Relaxed structures from a DFT study of a Si dangling bond (backed by two Ge and one Si) near the interface of HfO2/SiO2 on Si0.75Ge0.25(001) strained to Si

They can include metastable forms and reference structures, such as a clean host or a free molecule. Learned potentials proposed many of the starting structures, and made any amorphous part.

A periodic cell (Ge44H7Hf66O260Si200, net moment 1 μB), relaxed in HSE06:
577
Lattice="10.8885 10.8885 0 -10.8885 10.8885 0 1.0626 -0.3853 38.1647" pbc="T T T"
O -2.562 8.119 0.146
O -8.048 13.647 0.094
O 2.864 13.632 0.104
O -2.574 19.028 0.15
Si -1.407 9.26 0.212
Si -6.846 14.742 0.232
Si 4.055 14.741 0.239
Si -1.407 20.156 0.211
Si 1.596 1.74 0.337
Si 2.004 7.06 0.3
Si -6.814 9.388 0.288
Si 4.076 9.385 0.294
Si 1.623 12.61 0.347
Si 2.007 17.948 0.296
Si -3.679 6.977 0.411
Si -3.691 17.886 0.416
Si -1.749 3.562 0.503
Si -3.413 12.658 0.509
Si 7.5 12.684 0.506
Si -1.78 14.417 0.459
Si 0.253 8.137 1.512
Si 0.254 19.026 1.506
Si 3.066 5.499 1.644
Ge -5.296 8.18 1.638
Ge -8.06 10.941 1.551
Si -2.378 10.92 1.644
Ge 2.841 10.933 1.57
Si 8.514 10.933 1.646
Si -5.221 13.656 1.62
Si 5.683 13.66 1.63
Si 3.068 16.388 1.642
Ge -2.581 5.383 1.746
Ge 5.588 8.187 1.655
Ge 0.063 13.655 1.728
Ge -2.567 16.267 1.7
Ge 0.066 2.753 1.773
Si -6.596 12.256 2.942
Si 4.305 12.256 2.949
Si -1.07 17.664 2.945
Ge 1.554 4.21 3.004
Si -1.071 6.782 2.961
Si -9.369 9.522 2.975
Si 1.521 9.518 2.983
Ge -3.871 9.606 2.983
Ge 7.02 9.616 2.986
Ge 1.546 15.099 2.988
Si -3.972 4.092 3.147
Si -6.552 6.8 3.109
Si 4.333 6.798 3.114
Si -3.963 14.977 3.116
Si -1.121 1.289 3.179
Si -1.12 12.186 3.154
Ge -2.48 8.148 4.35
Ge 2.928 13.619 4.349
Ge -2.479 19.032 4.339
Si -2.541 2.712 4.43
Si 0.198 5.504 4.443
Si -7.976 8.198 4.369
Si 2.912 8.195 4.376
Si -5.277 10.929 4.379
Si 5.615 10.93 4.389
Ge -7.957 13.618 4.358
Si -2.538 13.603 4.41
Si 0.196 16.391 4.434
Si -5.241 5.472 4.519
Si -10.629 10.84 4.474
Si 0.257 10.848 4.465
Si -5.231 16.356 4.507
Si -3.909 12.259 5.742
Si 1.565 17.739 5.746
Si -1.157 4.093 5.782
Si 4.264 4.101 5.776
Si -3.847 6.826 5.825
Si 7.043 6.824 5.818
Si 1.565 6.851 5.755
Si -6.605 9.546 5.767
Si -1.145 9.519 5.766
Si 4.284 9.545 5.77
Si -9.301 12.252 5.805
Si 1.587 12.254 5.8
Si 6.978 12.257 5.757
Si -1.158 14.98 5.774
Si 4.253 14.99 5.778
Si -1.145 20.398 5.766
Ge -2.533 10.89 7.127
Ge 8.358 10.883 7.13
Ge -5.273 13.605 7.14
Ge 5.609 13.607 7.143
Si 0.209 2.73 7.159
Si -2.482 5.468 7.174
Ge 2.908 5.475 7.155
Ge 0.181 8.15 7.169
Si -5.232 8.194 7.163
Si 5.659 8.191 7.161
Si -7.924 10.927 7.167
Si 2.962 10.928 7.165
Si 0.208 13.619 7.154
Si -2.481 16.356 7.169
Ge 2.902 16.366 7.155
Ge 0.183 19.033 7.169
Si -1.152 1.364 8.517
Ge -3.895 4.119 8.542
Si 1.543 4.103 8.543
Si -6.572 6.815 8.534
Si 4.319 6.814 8.534
Ge -9.322 9.566 8.542
Ge 1.566 9.568 8.543
Si -1.152 12.255 8.515
Ge -3.893 15.007 8.54
Si 1.539 14.992 8.542
Si -1.166 6.798 8.594
Si -3.881 9.537 8.554
Si 7.007 9.533 8.556
Si -6.595 12.257 8.58
Si 4.29 12.257 8.582
Si -1.166 17.683 8.593
Si 2.946 2.791 9.895
Si 0.207 5.445 9.945
Si -5.264 5.469 9.942
Si 5.626 5.468 9.942
Si -2.531 8.184 9.936
Ge 2.965 8.17 9.949
Si 8.358 8.181 9.937
Si -5.199 10.914 9.93
Si 0.142 10.892 9.907
Si 5.689 10.913 9.929
Si 11.032 10.89 9.908
Ge -2.529 13.583 9.945
Ge 8.358 13.581 9.945
Si 2.943 13.68 9.895
Si 0.205 16.332 9.946
Ge -7.924 8.17 9.95
Si 1.55 1.393 11.123
Si 1.548 12.283 11.123
Si -1.187 4.11 11.275
Si -3.909 6.831 11.274
Si 1.56 6.803 11.322
Si 6.981 6.829 11.275
Si -1.197 9.544 11.344
Si 9.691 9.542 11.344
Si -6.514 9.555 11.28
Si 4.374 9.555 11.28
Si -1.187 14.999 11.278
Si 1.56 17.692 11.322
Si 4.303 4.111 11.351
Si -3.889 12.228 11.393
Si 6.998 12.227 11.392
Si 4.302 15 11.35
Ge 0.168 2.654 12.538
Ge -7.934 10.99 12.498
Ge 2.954 10.99 12.497
Ge 0.168 13.544 12.541
Ge -2.563 5.474 12.678
Si 2.974 5.533 12.7
Ge -5.204 8.188 12.745
Si 0.202 8.177 12.672
Ge 5.684 8.187 12.745
Ge -2.562 16.362 12.681
Si 2.974 16.422 12.7
Si 0.202 19.065 12.673
Si -2.554 10.86 12.796
Si 8.333 10.859 12.795
Si -5.233 13.619 12.756
Si 5.655 13.618 12.754
Ge 1.561 4.072 13.877
Si -9.248 9.589 13.863
Si 1.639 9.59 13.863
Ge 1.561 14.962 13.879
Si -1.155 6.846 14.063
Si -6.607 12.218 14.063
Si -1.123 12.202 14.058
Si 4.28 12.218 14.063
Si 9.765 12.201 14.056
Si -3.911 14.991 14.147
Si 6.978 14.991 14.145
Si -1.154 17.735 14.065
Si -6.655 6.913 14.181
Si 4.233 6.913 14.182
Ge -3.855 9.518 14.344
Ge 7.033 9.517 14.344
Si 2.633 2.496 15.225
Si 0.013 5.205 15.215
Si 2.632 13.385 15.226
Si 0.015 16.096 15.218
Si 0.544 0.171 15.287
Si -2.19 2.963 15.307
Si -7.636 8.77 15.34
Si 3.253 8.772 15.34
Si 0.544 11.06 15.288
Si -2.188 13.854 15.308
Si -5.048 5.755 15.444
Si 5.84 5.755 15.445
Si -5.837 10.419 15.382
Si 5.051 10.42 15.381
Si -2.638 7.824 15.625
Si 8.25 7.824 15.626
O 1.559 1.373 15.725
O 1.558 12.263 15.725
O -1.088 4.097 15.774
O -1.086 14.987 15.777
O -3.825 6.742 15.883
O 7.063 6.741 15.884
H 0.771 5.812 16.328
H 0.772 16.704 16.332
O 3.054 3.288 16.576
O -2.729 13.088 16.647
O 8.158 13.088 16.646
O 3.055 14.176 16.576
O 0.303 10.242 16.694
O 0.303 21.13 16.692
O 2.477 8.653 16.813
H -5.597 10.846 16.79
H 5.291 10.848 16.789
O 2.475 19.54 16.813
O 5.127 5.391 16.864
O 5.127 16.279 16.863
O -1.988 8.063 17.119
O -1.99 18.952 17.12
Si 1.278 9.364 17.667
Si 1.277 20.251 17.667
Si 2.584 3.377 18.117
Si 2.584 14.266 18.118
O -4.422 14.42 18.062
O 6.465 14.42 18.062
O 1.066 3.98 18.232
O -0.846 5.912 18.168
Si -3.031 13.599 18.15
Si 7.857 13.598 18.15
O 1.066 14.868 18.232
O -0.847 16.8 18.169
Si 5.312 4.64 18.272
Si 5.312 15.529 18.271
Si -1.096 7.499 18.358
O 0.334 8.252 18.365
Si -1.097 18.387 18.359
O 0.332 19.141 18.366
O -1.668 3.472 18.629
O -1.668 14.36 18.63
O -8.226 12.793 18.748
O 2.663 12.794 18.75
O 3.822 4.213 18.779
Si -0.39 4.485 18.804
O -8.929 10.265 18.823
O 1.96 10.266 18.825
O 3.821 15.103 18.779
Si -0.39 15.374 18.805
O -3.416 12.376 19.109
O 7.472 12.377 19.11
O -4.949 5.563 19.446
O 5.939 5.562 19.447
Si -8.837 11.639 19.677
Si 2.052 11.64 19.678
O -1.868 7.747 19.79
O -1.869 18.635 19.791
O 0.546 1.25 20.046
O 0.547 12.14 20.047
O -4.233 10.072 20.131
O 6.654 10.072 20.132
O -0.182 4.708 20.378
Si -3.366 11.431 20.404
Si 7.521 11.431 20.405
O -0.18 15.596 20.379
O -1.776 11.135 20.617
O 9.111 11.135 20.617
Si -4.519 5.182 20.962
O -7.977 11.46 21.026
O 2.912 11.461 21.027
Si -4.518 16.071 20.964
Si -0.511 1.02 21.218
O -3.08 4.528 21.247
Si -0.51 11.909 21.219
O -3.079 15.416 21.248
Si -1.699 7.981 21.387
Si -1.7 18.869 21.388
Hf -4.902 8.791 21.453
Hf 5.987 8.792 21.454
O -5.625 15.049 21.596
O 5.262 15.049 21.595
O -4.526 6.654 21.663
O 6.363 6.654 21.664
O 3.234 5.76 21.834
O -0.542 8.939 21.784
O -3.836 12.099 21.789
O 7.052 12.098 21.79
O 3.234 16.648 21.833
O -0.542 19.828 21.783
Hf -1.189 4.455 21.988
O -6.744 8.226 22.045
O 4.144 8.226 22.044
Hf -1.189 15.343 21.989
O -0.867 2.404 22.059
O -0.866 13.293 22.061
O -1.584 6.566 22.23
O -3.049 8.55 22.197
O 7.84 8.551 22.199
O -1.583 17.455 22.231
O 2.839 3.147 22.333
O 1.549 7.706 22.314
O 2.84 14.035 22.333
O 1.548 18.594 22.314
Si 3.873 4.369 22.357
Si 3.873 15.257 22.357
O 0.147 0.274 22.498
Si 3.007 7.189 22.536
O 0.147 11.162 22.499
Si 3.007 18.077 22.535
O -5.481 10.252 22.735
O 5.408 10.252 22.737
Hf -7.767 11.923 22.935
Hf 3.122 11.923 22.936
O 0.375 4.801 23.311
Hf 0.691 9.234 23.296
O 0.376 15.689 23.313
Hf 0.69 20.122 23.295
O -8.302 9.957 23.445
O 2.587 9.957 23.447
Hf -3.324 6.628 23.485
Hf -3.324 17.517 23.487
Hf -4.321 11.734 23.68
Hf 6.568 11.734 23.682
O -6.011 12.82 23.731
O 4.878 12.819 23.734
O 1.573 1.819 23.883
O 1.574 12.707 23.884
O 3.829 4.599 24.011
O -4.431 5.004 23.988
O 3.828 15.487 24.011
O -4.43 15.893 23.99
Hf -0.463 1.54 24.112
O -2.047 4.86 24.107
Hf -0.463 12.429 24.114
O -2.046 15.748 24.108
O 3.339 7.209 24.208
O -5.019 7.602 24.21
O 5.87 7.603 24.211
O -2.494 12.868 24.163
O 8.394 12.868 24.162
O 3.338 18.097 24.207
Hf 1.831 3.828 24.338
Hf -6.453 9.19 24.286
Hf 4.436 9.191 24.288
Hf 1.832 14.717 24.34
O 0.562 7.825 24.824
O 0.562 18.713 24.824
Hf -0.476 6.029 24.89
O -2.174 7.434 24.942
O -0.257 10.609 24.898
O 10.63 10.609 24.897
Hf -0.476 16.917 24.891
O -2.174 18.321 24.946
O -4.679 10.152 25.051
O 6.209 10.152 25.054
Hf 5.03 5.914 25.154
O -7.188 11.217 25.229
O 3.701 11.216 25.232
Hf -3.402 14.491 25.178
Hf 7.486 14.492 25.178
Hf 5.03 16.802 25.154
O 0.104 3.061 25.421
O 0.105 13.95 25.423
O 1.363 5.481 25.616
O 1.363 16.369 25.618
O -4.327 12.562 25.684
O 6.563 12.562 25.686
Hf -6.364 13.073 25.865
Hf 4.525 13.072 25.868
O 2.701 3.003 26.053
O 2.702 13.891 26.054
O -5.316 14.892 26.096
O 5.572 14.892 26.095
Hf 2.145 7.312 26.172
O -7.191 8.771 26.186
O 3.699 8.77 26.188
Hf 2.145 18.2 26.173
O -4.202 6.263 26.492
O 6.686 6.265 26.495
O 3.742 6.021 26.671
O -2.289 9.76 26.68
O 8.599 9.76 26.682
O 3.742 16.91 26.671
O -1.114 5.991 26.766
O -1.112 16.879 26.769
Hf -2.597 7.573 26.942
Hf 8.29 7.575 26.945
Hf -4.071 10.637 26.911
Hf 6.817 10.639 26.915
O 1.447 0.768 27.019
O 1.273 9.116 27.035
Hf -0.37 10.421 26.951
Hf 10.518 10.422 26.951
O 1.449 11.656 27.024
O 1.27 20.003 27.034
O -2.914 3.748 27.073
Hf -7.879 10.466 27.071
Hf 3.011 10.465 27.074
O -2.914 14.637 27.073
O -0.968 12.338 27.203
O 9.919 12.338 27.205
Hf 0.927 2.705 27.321
Hf 0.927 13.593 27.323
O -6.209 11.784 27.507
O 4.684 11.782 27.509
O -4.394 8.819 27.72
O 6.495 8.821 27.727
Hf -4.388 4.912 28.061
Hf -4.388 15.801 28.062
O 1.931 6.894 28.228
O -0.922 7.927 28.179
O 1.93 17.781 28.228
O -0.924 18.814 28.182
O -3.64 12.022 28.338
O 7.25 12.022 28.343
O -0.513 3.908 28.361
O -0.515 14.795 28.37
O 2.232 3.779 28.48
Hf -2.027 13.376 28.54
Hf 8.862 13.38 28.541
O 2.231 14.664 28.482
O -5.99 14.566 28.636
O 4.899 14.565 28.633
Hf 3.369 5.463 28.654
O -2.873 6.168 28.707
Hf 3.368 16.347 28.654
O -2.871 17.052 28.712
Hf -0.941 5.852 28.907
Hf -0.939 16.74 28.905
O -5.682 6.392 29.008
O 5.206 6.395 29.009
O -8.125 9.708 29.033
O 2.766 9.708 29.037
O -0.276 10.319 29.03
O 10.613 10.32 29.03
Hf 0.823 8.503 29.137
Hf 0.823 19.39 29.137
Hf -5.305 12.76 29.361
Hf 5.585 12.763 29.365
O 0.911 1.862 29.52
O 0.907 12.752 29.523
Hf -5.129 8.329 29.55
Hf 5.756 8.333 29.556
O -3.6 14.347 29.569
O 7.289 14.347 29.571
O -5.496 10.48 29.807
O 5.392 10.483 29.815
O -7.17 12.389 30.056
O 3.718 12.393 30.058
O 0.167 6.93 30.272
O 0.165 17.816 30.272
Hf 2.346 2.964 30.362
O -1.637 12.741 30.425
O 9.258 12.75 30.429
Hf 2.342 13.852 30.369
O 2.881 5.101 30.536
O -3.517 8.215 30.533
O 7.366 8.208 30.539
O 2.875 15.986 30.535
Hf -7.29 10.359 30.682
Hf 3.595 10.364 30.688
Hf -0.008 11.365 30.742
Hf 10.884 11.365 30.742
O -1.351 4.638 30.915
O 0.897 9.35 31.044
O -1.351 15.503 30.96
O 0.898 20.237 31.043
O -6.481 8.479 31.057
O 4.406 8.484 31.067
O -5.041 13.364 31.404
O 5.851 13.369 31.408
Hf -2.972 14.122 31.555
Hf 7.923 14.118 31.561
O 1.937 0.836 31.76
O 1.059 3.677 31.827
O 1.938 11.727 31.757
O 1.064 14.559 31.847
Si -0.31 4.485 32.129
Si -3.18 8.408 32.098
Si 7.709 8.399 32.104
O 3.508 3.382 32.217
O -3.819 4.914 32.245
O 3.514 14.273 32.216
Si -0.305 15.361 32.172
O -3.832 15.8 32.24
Hf 0.267 7.857 32.302
Hf 0.268 18.741 32.302
O 2.394 7.206 32.423
O -1.722 7.845 32.355
O -1.011 10.977 32.441
O 9.875 10.976 32.437
O 2.398 18.095 32.419
O -1.72 18.727 32.355
O 7.463 9.943 32.486
O -3.426 9.952 32.478
Hf 2.513 5.18 32.618
Hf 2.518 16.069 32.619
Si -6.066 13.476 32.671
Si 4.826 13.478 32.675
O 0.348 5.803 32.773
O -3.065 12.597 32.801
O 7.813 12.585 32.797
O 0.357 16.693 32.784
O -4.383 7.585 32.913
O 6.508 7.58 32.924
O -7.682 9.831 32.86
O 3.197 9.837 32.872
O -6.648 11.999 33.038
O 4.239 12.001 33.04
O 4.728 5.95 33.112
Hf -6.835 7.947 33.123
Hf 4.048 7.949 33.13
Si -2.479 11.133 33.089
Si 8.409 11.126 33.089
Si -8.154 11.353 33.149
O 4.731 16.835 33.1
O -1.119 3.575 33.237
Si -4.51 5.936 33.249
Si 2.729 11.362 33.153
Si 6.377 5.931 33.255
O -1.084 14.471 33.311
O -5.467 14.186 34.01
O 5.422 14.186 34.016
O 0.294 8.702 34.097
O 0.294 19.589 34.095
O 1.911 0.774 34.464
O 1.895 11.698 34.454
O 2.437 5.191 34.578
O 2.444 16.074 34.579
O -3.705 5.838 34.663
O -2.633 10.941 34.709
O 8.264 10.942 34.712
O -3.689 16.707 34.659
Si -0.909 3.419 34.896
O 3.411 7.601 34.983
Si -0.902 14.306 34.967
O 3.42 18.484 34.977
O 0.616 2.871 35.239
O -1.265 4.893 35.436
O -1.63 7.449 35.408
O 8.794 13.373 35.429
O 0.614 13.764 35.357
O -1.622 18.325 35.407
O 3.479 2.517 35.492
Si -0.135 8.121 35.529
O -2.098 13.36 35.459
O 3.486 13.406 35.509
Si -5.785 13.661 35.536
Si 5.109 13.662 35.544
O -1.271 15.768 35.533
Si -0.131 19.005 35.527
Si 1.949 1.941 35.596
Si -2.406 6.047 35.625
Si 2.437 6.438 35.602
Si 1.958 12.823 35.628
Si -2.412 16.934 35.646
Si 2.445 17.323 35.599
Si -3.094 12.102 35.73
Si 7.805 12.113 35.722
O -4.703 12.435 35.664
O 6.195 12.438 35.666
O 0.931 6.963 35.883
O 0.941 17.853 35.88
O -0.076 9.188 36.782
O -5.452 14.65 36.791
O 5.447 14.65 36.798
O -0.075 20.075 36.779
O 1.862 1.241 37.052
O 2.841 5.866 37.071
O -3.024 5.977 37.122
O 1.912 12.069 37.057
O 2.848 16.752 37.069
O -3.069 16.911 37.127
H -5.103 9.577 37.245
O -2.805 11.623 37.235
O 8.112 11.654 37.229
H -0.197 3.617 37.35
H 5.788 9.576 37.254
O -6.863 7.906 37.98
O 4.026 7.904 37.985
